Relaxed structures from a DFT study of Li on Ta's site in Ta2O5 (C2/c)

They can include metastable forms and reference structures, such as a clean host or a free molecule. Learned potentials proposed many of the starting structures, and made any amorphous part.

A periodic cell (LiO50Ta19, charge +1, atomic moments summing to 0.9 μB), relaxed in r2SCAN:
70
Lattice="6.4114 -7.3006 0.0282 -7.7548 -2.4335 5.341 -5.068 -7.3006 -5.3974" pbc="T T T"
Ta -0.924 -13.299 -4.163
O 1.856 -12.438 -4.093
O 1.174 -13.694 -4.004
Ta -3.584 -10.771 -4.02
Li -3.225 -6.63 -3.718
O -1.764 -14.889 -3.389
O -1.756 -10.062 -3.416
O 1.934 -11.84 -2.932
O -4.269 -9.324 -2.93
O -0.792 -12.372 -2.58
O -7.154 -9.966 -2.589
O -0.776 -7.561 -2.582
O -3.269 -11.692 -2.072
O 3.148 -9.407 -2.019
O -3.258 -6.931 -1.851
Ta -7.823 -8.485 -1.492
Ta -1.467 -6.079 -1.476
Ta -1.359 -10.852 -1.42
O -6.075 -7.73 -1.415
Ta -4.136 -13.126 -1.3
O -5.998 -12.774 -1.278
O 0.429 -10.191 -1.346
Ta -4.298 -8.424 -1.274
Ta 2.093 -6.034 -1.291
O 0.343 -5.353 -1.338
Ta 2.202 -10.789 -0.989
O -8.795 -11.81 -0.82
O -2.601 -14.296 -0.678
O -2.43 -9.357 -0.733
O 3.97 -6.932 -0.671
O -2.437 -4.458 -0.679
O 1.434 -2.727 -0.277
O -4.92 -10.012 -0.199
O -4.93 -5.126 -0.213
O 1.467 -7.517 -0.109
O -7.933 -14.287 0.061
O -1.499 -11.904 0.058
O -7.771 -9.406 0.093
O -1.433 -2.128 0.126
O -1.419 -6.992 0.161
O -10.218 -10.212 0.479
O -4.005 -12.589 0.654
O -3.963 -7.651 0.681
O 2.441 -5.167 0.703
O -3.965 -2.721 0.677
Ta -8.508 -10.923 1.152
Ta -2.131 -8.486 1.218
O -6.718 -11.678 1.255
O -0.336 -9.229 1.308
O -6.744 -6.776 1.271
Ta -8.552 -6.138 1.272
Ta -1.986 -3.673 1.253
Ta -4.985 -10.937 1.397
Ta -4.991 -6.053 1.407
O -0.248 -4.343 1.407
Ta 1.358 -8.416 1.497
O -3.053 -5.188 1.949
O -3.133 -10.066 1.982
O -9.484 -7.584 2.053
O -5.671 -9.472 2.505
O -5.571 -4.558 2.47
O 0.751 -7.004 2.64
O -2.091 -7.584 2.816
O -8.483 -5.064 2.767
O -4.616 -6.946 3.31
O -4.596 -2.041 3.302
Ta -2.741 -10.879 3.905
Ta -2.753 -6.047 3.881
O -0.98 -10.162 4.043
Ta -5.607 -3.563 4.083

A periodic cell (LiO120Ta47, charge -4), relaxed in r2SCAN:
168
Lattice="-12.8228 0 -0.0563 -3.7247 7.3006 -10.7666 -3.7247 -7.3006 -10.7666" pbc="T T T"
O -7.881 0.332 -20.164
O -10.613 -0.372 -19.52
O -13.129 0.247 -18.982
O -15.977 -0.314 -18.713
O -12.094 -2.111 -18.179
O -18.482 0.308 -18.065
Ta -16.748 1.213 -17.696
Ta -10.261 -1.174 -17.62
O -8.485 -0.502 -17.48
O -14.908 1.895 -17.481
Ta -6.696 -1.174 -17.443
Ta -13.156 1.229 -17.399
O -17.673 -2.113 -16.883
O -11.252 0.34 -16.853
O -17.682 2.786 -16.864
O -7.347 -2.713 -16.299
O -13.741 -0.294 -16.287
O -7.363 2.146 -16.284
O -10.264 -2.181 -16.053
O -16.661 0.269 -16.033
O -10.249 2.696 -16.011
O -12.754 -2.816 -15.505
O -12.765 2.087 -15.48
O -6.37 -0.376 -15.439
Ta -17.31 -1.205 -14.969
Ta -10.883 -3.676 -14.925
O -15.554 -1.966 -14.853
Ta -10.934 1.194 -14.916
Ta -17.358 3.628 -14.94
O -9.114 -4.384 -14.839
O -9.147 0.486 -14.818
O -15.567 2.932 -14.822
Ta -7.331 -3.659 -14.731
Ta -13.77 -1.294 -14.708
Ta -7.373 1.179 -14.729
Ta -13.806 3.658 -14.711
O -11.93 -0.347 -14.197
O -11.903 4.488 -14.176
O -5.52 -2.787 -14.149
O -5.522 2.068 -14.136
O -14.402 -4.583 -13.7
O -8.037 -2.178 -13.61
O -14.463 0.254 -13.635
O -8.023 2.691 -13.595
O -14.39 5.122 -13.597
O -17.328 -5.137 -13.388
O -10.876 -2.723 -13.355
O -17.335 -0.288 -13.36
O -17.338 4.584 -13.357
O -10.909 2.136 -13.332
O -7.016 -4.533 -12.789
O -13.376 -2.061 -12.846
O -7.025 0.334 -12.765
O -13.419 2.747 -12.799
O -7.021 5.209 -12.763
Ta -11.572 -6.076 -12.234
O -9.803 -5.361 -12.169
Ta -5.167 -3.625 -12.196
O -16.242 -2.904 -12.159
Ta -11.648 -1.255 -12.231
O -9.826 -0.506 -12.166
Ta -5.184 1.208 -12.201
O -16.229 1.915 -12.152
Ta -11.573 3.649 -12.223
Ta -5.169 6.096 -12.193
Ta -14.447 1.213 -12.068
O -9.796 4.356 -12.134
Ta -8.027 -6.059 -12.025
Ta -8.083 -1.209 -12.039
Ta -8.021 3.663 -12.029
Ta -14.441 6.159 -11.986
Ta -14.547 -3.847 -11.943
O -12.564 -4.533 -11.481
O -6.193 -2.092 -11.453
O -12.61 0.34 -11.484
O -6.194 2.761 -11.459
O -12.565 5.163 -11.525
O -15.159 -5.251 -11.092
O -15.129 4.553 -10.981
O -8.708 -2.69 -10.907
O -15.107 -0.285 -10.939
O -8.703 2.148 -10.919
O -8.702 7.024 -10.929
O -11.534 -7.036 -10.666
O -11.572 -2.156 -10.65
O -5.189 -4.608 -10.642
O -5.181 0.258 -10.622
O -11.574 2.679 -10.649
O -5.177 5.105 -10.639
O -13.998 6.819 -10.201
O -7.758 -5.202 -10.138
O -14.101 -2.809 -10.129
O -7.691 -0.353 -10.094
O -14.097 2.071 -10.117
O -7.688 4.507 -10.088
Ta -12.311 6.089 -9.554
Ta -5.719 -6.177 -9.529
O -10.476 -4.377 -9.452
Ta -12.273 -3.72 -9.529
Ta -5.856 -1.263 -9.525
Ta -12.259 1.183 -9.547
Ta -5.854 3.628 -9.508
O -10.48 5.349 -9.483
Li -15.205 -6.133 -9.388
O -4.074 -1.946 -9.424
Ta -15.11 -1.273 -9.378
O -10.48 0.475 -9.444
O -4.077 2.909 -9.42
Ta -15.124 3.627 -9.397
Ta -8.699 -3.711 -9.349
Ta -8.707 1.183 -9.349
Ta -8.739 6.074 -9.346
O -6.866 -2.789 -8.776
O -13.279 -0.354 -8.81
O -6.862 2.071 -8.781
O -13.271 4.482 -8.804
O -13.139 -5.184 -8.718
O -2.993 -4.567 -8.245
O -9.373 -2.163 -8.232
O -2.964 0.25 -8.217
O -9.371 2.693 -8.25
O -2.954 5.108 -8.221
O -12.237 -2.675 -7.984
O -5.852 -0.283 -7.959
O -12.259 2.14 -7.972
O -5.851 -5.156 -7.923
O -5.843 4.581 -7.941
O -14.755 -2.081 -7.45
O -8.395 -4.536 -7.412
O -8.353 0.338 -7.412
O -14.768 2.755 -7.439
Ta -6.481 -3.694 -6.854
Ta -12.912 -1.223 -6.863
Ta -12.939 3.662 -6.868
Ta -6.512 1.214 -6.833
O -11.153 4.351 -6.769
Ta -2.958 -3.699 -6.732
O -4.754 -2.928 -6.726
Ta -9.36 -1.226 -6.657
O -11.144 -0.5 -6.75
O -4.734 1.922 -6.747
Ta -9.376 3.652 -6.669
Ta -2.957 1.211 -6.646
O -7.542 -2.103 -6.093
O -13.945 0.335 -6.123
O -7.525 2.759 -6.11
O -10.032 2.129 -5.593
O -10.063 -2.708 -5.541
O -3.631 -0.281 -5.529
O -12.927 -2.171 -5.281
O -6.499 0.252 -5.269
O -12.928 2.684 -5.302
O -9.011 -0.355 -4.718
O -2.613 2.074 -4.706
O -2.61 -2.77 -4.625
Ta -7.206 -1.261 -4.158
Ta -13.597 1.184 -4.177
O -5.416 -1.951 -4.05
O -11.82 0.483 -4.085
Ta -3.644 -1.252 -3.956
Ta -10.052 1.23 -3.974
O -1.787 -0.353 -3.37
O -8.175 2.073 -3.428
O -4.288 0.255 -2.831
O -7.185 -0.289 -2.588
O -9.681 0.345 -2.059
O -12.5 -0.507 -1.429
O -2.47 0.333 -0.693

A periodic cell (LiO120Ta47, charge -2), relaxed in r2SCAN:
168
Lattice="-12.8228 0 -0.0563 -3.7247 7.3006 -10.7666 -3.7247 -7.3006 -10.7666" pbc="T T T"
O -7.883 0.366 -20.15
O -10.624 -0.377 -19.529
O -13.126 0.262 -18.991
O -16.009 -0.169 -18.809
O -12.1 -2.099 -18.185
O -18.475 0.301 -18.006
Ta -10.265 -1.169 -17.622
Ta -16.743 1.156 -17.569
O -8.489 -0.5 -17.475
O -14.927 1.921 -17.548
Ta -6.706 -1.187 -17.427
Ta -13.169 1.234 -17.414
O -17.669 -2.102 -16.864
O -11.26 0.354 -16.86
O -17.608 2.784 -16.779
O -7.351 -2.71 -16.283
O -13.761 -0.262 -16.288
O -7.3 2.126 -16.348
O -10.27 -2.164 -16.047
O -16.624 0.255 -15.978
O -10.219 2.723 -16.039
O -12.765 -2.79 -15.509
O -12.74 2.105 -15.501
O -6.354 -0.376 -15.413
Ta -10.907 -3.653 -14.93
Ta -17.352 -1.265 -14.914
Ta -10.918 1.223 -14.943
Ta -17.261 3.618 -14.914
O -9.142 -4.385 -14.841
O -15.566 -1.966 -14.844
O -9.13 0.514 -14.845
O -15.51 2.917 -14.801
Ta -7.371 -3.671 -14.72
Ta -13.797 -1.281 -14.713
Ta -7.355 1.196 -14.74
Ta -13.744 3.689 -14.725
O -11.917 -0.327 -14.187
O -11.887 4.507 -14.191
O -5.535 -2.802 -14.134
O -5.505 2.092 -14.139
O -14.413 -4.578 -13.697
O -8.043 -2.173 -13.605
O -14.455 0.273 -13.638
O -8.007 2.714 -13.636
O -14.386 5.14 -13.624
O -17.344 -5.14 -13.368
O -10.897 2.159 -13.356
O -17.333 4.609 -13.361
O -10.889 -2.712 -13.344
O -17.343 -0.291 -13.347
O -13.378 -2.042 -12.857
O -7.035 -4.532 -12.785
O -7.032 0.35 -12.782
O -13.399 2.77 -12.806
O -7.01 5.21 -12.808
Ta -11.651 -1.189 -12.301
Ta -11.593 -6.059 -12.246
O -9.821 -5.34 -12.175
Ta -5.188 -3.636 -12.171
O -16.273 -2.889 -12.173
O -9.833 -0.493 -12.174
Ta -5.185 1.224 -12.201
O -16.233 1.941 -12.168
Ta -11.556 3.663 -12.226
O -9.781 4.375 -12.152
Ta -5.171 6.115 -12.201
Ta -14.446 1.253 -12.082
Ta -8.059 -6.05 -12.016
Ta -14.578 -3.826 -11.953
Ta -8.077 -1.195 -12.04
Ta -8.014 3.665 -12.049
Ta -14.449 6.162 -12.014
O -6.217 -2.088 -11.457
O -12.611 0.36 -11.495
O -6.192 2.776 -11.467
O -12.558 5.181 -11.53
O -12.597 -4.532 -11.431
O -15.196 -5.215 -11.082
O -15.126 4.567 -10.994
O -8.744 -2.679 -10.906
O -15.12 -0.235 -10.943
O -8.7 2.154 -10.948
O -8.715 7.025 -10.939
O -11.532 -7.029 -10.691
O -11.558 2.696 -10.656
O -5.205 -4.597 -10.61
O -11.592 -2.096 -10.637
O -5.186 0.267 -10.627
O -5.184 5.128 -10.645
O -14.121 -2.743 -10.161
O -14.008 6.839 -10.229
O -7.792 -5.196 -10.146
O -7.695 -0.344 -10.101
O -14.087 2.1 -10.125
O -7.692 4.518 -10.109
Ta -12.269 -3.534 -9.601
Ta -12.319 6.099 -9.588
Li -15.201 -6.308 -9.519
Ta -5.746 -6.196 -9.543
Ta -5.861 -1.249 -9.528
O -10.481 0.491 -9.453
Ta -12.257 1.208 -9.548
Ta -5.853 3.644 -9.515
O -10.495 5.363 -9.473
O -10.553 -4.363 -9.439
Ta -8.739 -3.699 -9.359
O -4.069 -1.931 -9.427
Ta -15.125 -1.202 -9.38
Ta -8.711 1.204 -9.366
O -4.073 2.931 -9.43
Ta -15.124 3.649 -9.404
Ta -8.743 6.069 -9.353
O -6.878 -2.791 -8.798
O -13.274 -0.327 -8.804
O -6.862 2.086 -8.793
O -13.27 4.52 -8.794
O -13.647 -4.933 -8.577
O -15.035 -4.551 -8.306
O -9.374 2.71 -8.264
O -9.383 -2.158 -8.241
O -2.972 0.293 -8.22
O -2.954 5.129 -8.224
O -12.253 -2.642 -7.981
O -5.852 -0.278 -7.958
O -12.254 2.163 -7.972
O -5.857 -5.177 -7.94
O -5.849 4.591 -7.944
O -8.376 -4.525 -7.418
O -14.756 -2.025 -7.419
O -8.349 0.355 -7.427
O -14.767 2.78 -7.44
Ta -6.488 -3.702 -6.896
O -4.634 -3.063 -6.886
Ta -12.935 3.679 -6.865
Ta -12.902 -1.168 -6.836
O -11.125 -0.48 -6.751
Ta -6.517 1.239 -6.848
O -4.739 1.948 -6.751
O -11.156 4.382 -6.769
Ta -9.341 -1.208 -6.671
Ta -9.383 3.663 -6.68
Ta -2.845 -3.614 -6.585
Ta -2.964 1.254 -6.642
O -7.507 -2.095 -6.123
O -13.941 0.366 -6.121
O -7.533 2.776 -6.112
O -10.039 -2.7 -5.562
O -10.04 2.145 -5.6
O -3.625 -0.267 -5.54
O -12.912 -2.154 -5.273
O -6.496 0.276 -5.282
O -12.931 2.706 -5.292
O -2.604 -2.787 -4.768
O -9.001 -0.344 -4.733
O -2.624 2.084 -4.701
Ta -7.191 -1.228 -4.173
Ta -13.595 1.209 -4.173
O -5.397 -1.941 -4.098
O -11.825 0.492 -4.091
Ta -10.058 1.241 -3.985
Ta -3.65 -1.197 -3.948
O -1.79 -0.349 -3.39
O -8.191 2.093 -3.427
O -4.312 0.268 -2.853
O -7.175 -0.267 -2.601
O -9.681 0.356 -2.071
O -12.502 -0.487 -1.434
O -2.487 0.344 -0.709

A periodic cell (LiO120Ta47), relaxed in r2SCAN:
168
Lattice="-12.8228 0 -0.0563 -3.7247 7.3006 -10.7666 -3.7247 -7.3006 -10.7666" pbc="T T T"
O -7.658 0.91 -20.157
Li -18.544 0.642 -19.887
O -10.531 -0.338 -19.552
O -13.06 0.289 -19.028
O -15.986 -0.299 -18.735
O -12.079 -2.079 -18.187
O -18.462 0.319 -18.026
Ta -16.688 1.211 -17.652
Ta -10.231 -1.188 -17.596
O -8.457 -0.482 -17.532
Ta -13.107 1.281 -17.462
O -14.875 1.928 -17.518
Ta -6.676 -1.185 -17.413
O -17.661 -2.105 -16.865
O -11.252 0.353 -16.873
O -17.673 2.791 -16.863
O -13.779 -0.267 -16.392
O -7.355 -2.705 -16.293
O -7.355 2.141 -16.302
O -10.238 -2.152 -16.025
O -16.624 0.279 -16.011
O -10.246 2.72 -16.029
O -12.75 -2.751 -15.493
O -12.748 2.084 -15.507
O -6.347 -0.367 -15.421
Ta -10.91 -3.655 -14.908
Ta -17.3 -1.203 -14.947
Ta -10.915 1.203 -14.935
Ta -17.294 3.616 -14.938
O -9.138 -4.355 -14.808
O -15.53 -1.946 -14.82
Ta -13.769 -1.181 -14.82
O -9.133 0.49 -14.831
O -15.535 2.924 -14.837
Ta -7.352 -3.654 -14.725
Ta -7.359 1.183 -14.717
Ta -13.761 3.656 -14.739
O -11.929 -0.344 -14.183
O -11.895 4.508 -14.189
O -5.507 -2.781 -14.132
O -5.505 2.088 -14.143
O -14.43 0.283 -13.656
O -8.021 -2.148 -13.607
O -8.011 2.701 -13.611
O -14.397 5.12 -13.631
O -14.47 -4.639 -13.519
O -17.332 -5.148 -13.357
O -10.895 2.141 -13.352
O -17.337 4.611 -13.381
O -10.921 -2.675 -13.343
O -17.319 -0.285 -13.34
O -13.432 -2.033 -12.858
O -7.025 -4.517 -12.776
O -7.001 0.362 -12.77
O -13.401 2.757 -12.814
O -7.01 5.222 -12.789
Ta -11.593 -6.094 -12.213
Ta -5.173 -3.618 -12.221
Ta -11.514 -1.157 -12.217
Ta -5.153 1.237 -12.194
O -16.198 1.933 -12.155
Ta -11.554 3.645 -12.223
Ta -5.165 6.116 -12.198
O -9.827 -5.341 -12.136
Ta -14.313 -3.471 -12.096
O -9.767 -0.457 -12.097
Ta -14.419 1.232 -12.07
O -9.782 4.366 -12.143
Ta -8.054 -6.056 -12.048
O -16.175 -3.058 -12.044
Ta -7.987 -1.195 -12.034
Ta -8.011 3.67 -12.041
Ta -14.438 6.101 -12.018
O -6.17 -2.052 -11.464
O -12.589 0.347 -11.493
O -6.17 2.79 -11.458
O -12.549 5.164 -11.531
O -12.762 -4.598 -11.427
O -15.086 -0.307 -10.963
O -15.12 4.536 -10.993
O -8.689 -2.687 -10.924
O -8.688 2.171 -10.917
O -8.682 7.044 -10.932
O -11.654 -2.197 -10.719
O -11.526 -7.026 -10.644
O -5.299 -4.547 -10.645
O -5.165 0.291 -10.612
O -11.566 2.681 -10.648
O -5.161 5.16 -10.62
O -13.969 6.801 -10.234
O -7.72 -5.202 -10.069
O -14.168 -2.871 -10.109
O -7.676 -0.333 -10.08
O -14.091 2.073 -10.12
O -7.671 4.53 -10.1
Ta -12.286 6.06 -9.558
Ta -5.951 -6.032 -9.511
O -15.969 -5.168 -9.543
O -10.49 -4.345 -9.459
Ta -12.306 -3.72 -9.482
Ta -5.848 -1.212 -9.5
Ta -12.254 1.199 -9.53
Ta -5.84 3.642 -9.512
O -10.457 5.343 -9.49
O -4.076 -1.933 -9.407
Ta -15.129 -1.225 -9.365
O -10.475 0.485 -9.439
O -4.066 2.933 -9.403
Ta -15.11 3.638 -9.389
Ta -8.728 6.059 -9.361
Ta -8.739 -3.615 -9.332
Ta -8.704 1.208 -9.348
O -6.87 -2.748 -8.764
O -13.283 -0.356 -8.808
O -6.862 2.1 -8.764
O -13.256 4.483 -8.801
O -13.188 -5.184 -8.691
O -3.114 -4.529 -8.238
O -9.392 -2.119 -8.238
O -2.969 0.27 -8.211
O -9.377 2.701 -8.223
O -2.923 5.171 -8.243
O -12.244 -2.659 -7.976
O -12.259 2.144 -7.953
O -5.888 -5.093 -7.936
O -5.843 -0.255 -7.925
O -5.845 4.601 -7.94
O -8.371 -4.472 -7.411
O -14.768 -2.108 -7.442
O -8.357 0.362 -7.393
O -14.772 2.78 -7.432
Ta -12.929 -1.189 -6.852
Ta -12.927 3.672 -6.854
Ta -6.511 -3.583 -6.81
Ta -6.52 1.248 -6.816
O -11.151 4.38 -6.762
O -4.736 -2.91 -6.683
O -11.162 -0.461 -6.738
O -4.741 1.953 -6.724
Ta -9.374 3.683 -6.663
Ta -2.948 -3.632 -6.58
Ta -9.391 -1.169 -6.648
Ta -2.967 1.251 -6.637
O -7.539 -2.05 -6.079
O -13.956 0.348 -6.119
O -7.537 2.794 -6.077
O -10.038 -2.69 -5.557
O -3.637 -0.261 -5.524
O -10.049 2.204 -5.508
O -12.941 -2.159 -5.283
O -12.926 2.697 -5.282
O -6.524 0.288 -5.243
O -2.645 -2.787 -4.743
O -9.037 -0.323 -4.708
O -2.621 2.089 -4.696
Ta -13.599 1.205 -4.173
Ta -7.193 -1.228 -4.137
O -11.826 0.496 -4.068
O -5.415 -1.922 -4.043
Ta -3.641 -1.216 -3.951
Ta -10.056 1.213 -3.951
O -1.801 -0.345 -3.381
O -8.221 2.123 -3.379
O -4.319 0.284 -2.852
O -7.192 -0.26 -2.56
O -9.692 0.338 -2.039
O -12.486 -0.484 -1.376
O -2.455 0.361 -0.691

A periodic cell (LiO120Ta47, charge +2, atomic moments summing to 1.7 μB), relaxed in r2SCAN:
168
Lattice="-12.8228 0 -0.0563 -3.7247 7.3006 -10.7666 -3.7247 -7.3006 -10.7666" pbc="T T T"
Li -18.431 0.814 -19.877
O -10.513 -0.333 -19.578
O -13.044 0.285 -19.051
O -15.966 -0.292 -18.752
O -12.051 -2.071 -18.195
O -18.459 0.353 -18.059
Ta -16.676 1.22 -17.667
Ta -10.207 -1.193 -17.594
O -8.438 -0.466 -17.572
Ta -13.094 1.254 -17.479
O -14.859 1.926 -17.542
Ta -6.66 -1.165 -17.425
O -17.65 -2.096 -16.876
O -11.226 0.352 -16.886
O -17.68 2.809 -16.852
O -13.753 -0.267 -16.387
O -7.321 2.125 -16.375
O -7.36 -2.686 -16.309
O -10.215 -2.147 -16.02
O -16.62 0.296 -16.027
O -10.218 2.72 -16.04
O -12.739 -2.757 -15.499
O -12.711 2.068 -15.529
O -6.332 -0.356 -15.44
Ta -17.285 -1.193 -14.962
Ta -10.911 -3.646 -14.913
Ta -10.883 1.18 -14.938
Ta -17.183 3.588 -14.89
O -9.141 -4.356 -14.811
O -15.521 -1.939 -14.841
Ta -13.758 -1.188 -14.806
O -9.096 0.493 -14.847
O -15.462 2.88 -14.819
Ta -13.671 3.624 -14.777
Ta -7.364 -3.637 -14.749
Ta -7.329 1.196 -14.743
O -11.912 -0.345 -14.188
O -5.476 2.098 -14.164
O -11.898 4.515 -14.196
O -5.514 -2.769 -14.147
O -14.417 0.284 -13.659
O -7.983 2.724 -13.653
O -14.426 5.104 -13.69
O -14.45 -4.617 -13.569
O -8.024 -2.138 -13.619
O -17.312 -0.279 -13.352
O -10.885 2.147 -13.372
O -17.311 4.606 -13.363
O -17.34 -5.132 -13.35
O -10.924 -2.684 -13.339
O -7.044 -4.494 -12.776
O -13.437 -2.05 -12.842
O -6.999 0.376 -12.8
O -13.385 2.766 -12.818
O -7.019 5.257 -12.782
Ta -5.187 -3.571 -12.254
Ta -11.618 -6.067 -12.239
Ta -11.535 -1.169 -12.213
Ta -5.143 1.235 -12.199
O -16.194 1.951 -12.17
Ta -11.541 3.638 -12.22
O -9.769 4.362 -12.152
Ta -5.164 6.12 -12.194
O -9.855 -5.342 -12.064
Ta -14.357 -3.508 -12.09
O -16.2 -2.998 -12.09
Ta -7.998 -1.175 -12.052
O -9.783 -0.461 -12.106
Ta -14.416 1.239 -12.081
Ta -8 3.659 -12.061
Ta -14.432 6.069 -12.13
Ta -8.06 -5.99 -11.998
O -12.695 -4.551 -11.459
O -6.18 -2.025 -11.481
O -12.593 0.351 -11.486
O -6.161 2.796 -11.475
O -12.54 5.168 -11.529
O -15.186 -5.376 -10.98
O -15.093 -0.282 -10.962
O -8.681 -2.689 -10.932
O -8.679 2.171 -10.938
O -15.07 4.646 -10.926
O -8.682 7.048 -10.947
O -5.339 -4.505 -10.659
O -11.637 -2.179 -10.69
O -11.715 -7.039 -10.641
O -5.161 0.298 -10.614
O -11.551 2.685 -10.642
O -5.148 5.171 -10.616
O -13.97 6.802 -10.2
O -7.713 -5.211 -10.055
O -14.154 -2.841 -10.12
O -7.676 -0.328 -10.09
O -14.087 2.094 -10.127
O -7.646 4.528 -10.117
O -16.052 -5.132 -10.02
O -3.866 -6.361 -9.568
Ta -5.952 -6.011 -9.539
Ta -12.297 -3.7 -9.493
Ta -5.844 -1.208 -9.509
Ta -12.251 1.198 -9.533
Ta -5.832 3.64 -9.522
O -10.393 5.317 -9.479
Ta -12.176 5.978 -9.521
O -10.488 -4.344 -9.44
O -4.076 -1.942 -9.43
Ta -15.132 -1.223 -9.382
O -10.472 0.494 -9.432
Ta -8.699 1.215 -9.362
O -4.049 2.931 -9.435
Ta -15.108 3.625 -9.361
Ta -8.649 6.07 -9.377
Ta -8.747 -3.574 -9.322
O -6.861 -2.754 -8.775
O -13.282 -0.36 -8.785
O -6.85 2.1 -8.773
O -13.233 4.493 -8.801
O -13.26 -5.151 -8.701
O -9.389 -2.103 -8.242
O -2.96 0.253 -8.199
O -9.359 2.713 -8.24
O -2.909 5.17 -8.238
O -12.237 -2.658 -7.97
O -12.263 2.15 -7.956
O -5.83 4.599 -7.95
O -5.836 -5.123 -7.948
O -5.841 -0.259 -7.928
O -14.794 -2.177 -7.475
O -8.33 -4.482 -7.416
O -8.352 0.366 -7.4
O -14.767 2.785 -7.443
Ta -12.904 -1.187 -6.856
Ta -6.51 -3.609 -6.826
O -4.662 -3.004 -6.805
Ta -6.506 1.256 -6.828
Ta -12.909 3.669 -6.837
O -11.139 4.384 -6.776
O -11.152 -0.474 -6.712
O -4.727 1.946 -6.727
Ta -9.353 3.693 -6.682
Ta -9.364 -1.154 -6.639
Ta -2.954 1.238 -6.631
Ta -2.901 -3.478 -6.293
O -7.509 -2.057 -6.092
O -13.95 0.336 -6.114
O -7.53 2.797 -6.083
O -10.005 -2.709 -5.579
O -3.627 -0.273 -5.517
O -10.04 2.2 -5.538
O -12.972 -2.188 -5.29
O -12.914 2.703 -5.268
O -6.52 0.296 -5.246
O -9.028 -0.33 -4.715
O -2.614 2.098 -4.7
O -2.671 -2.742 -4.617
Ta -13.6 1.218 -4.161
Ta -7.181 -1.207 -4.142
O -11.828 0.497 -4.075
O -5.41 -1.917 -4.045
Ta -10.067 1.226 -3.982
Ta -3.699 -1.078 -3.855
O -1.818 -0.324 -3.365
O -8.213 2.103 -3.367
O -4.391 0.382 -2.854
O -7.19 -0.258 -2.551
O -9.71 0.335 -2.05
O -12.477 -0.507 -1.426
O -2.466 0.379 -0.708
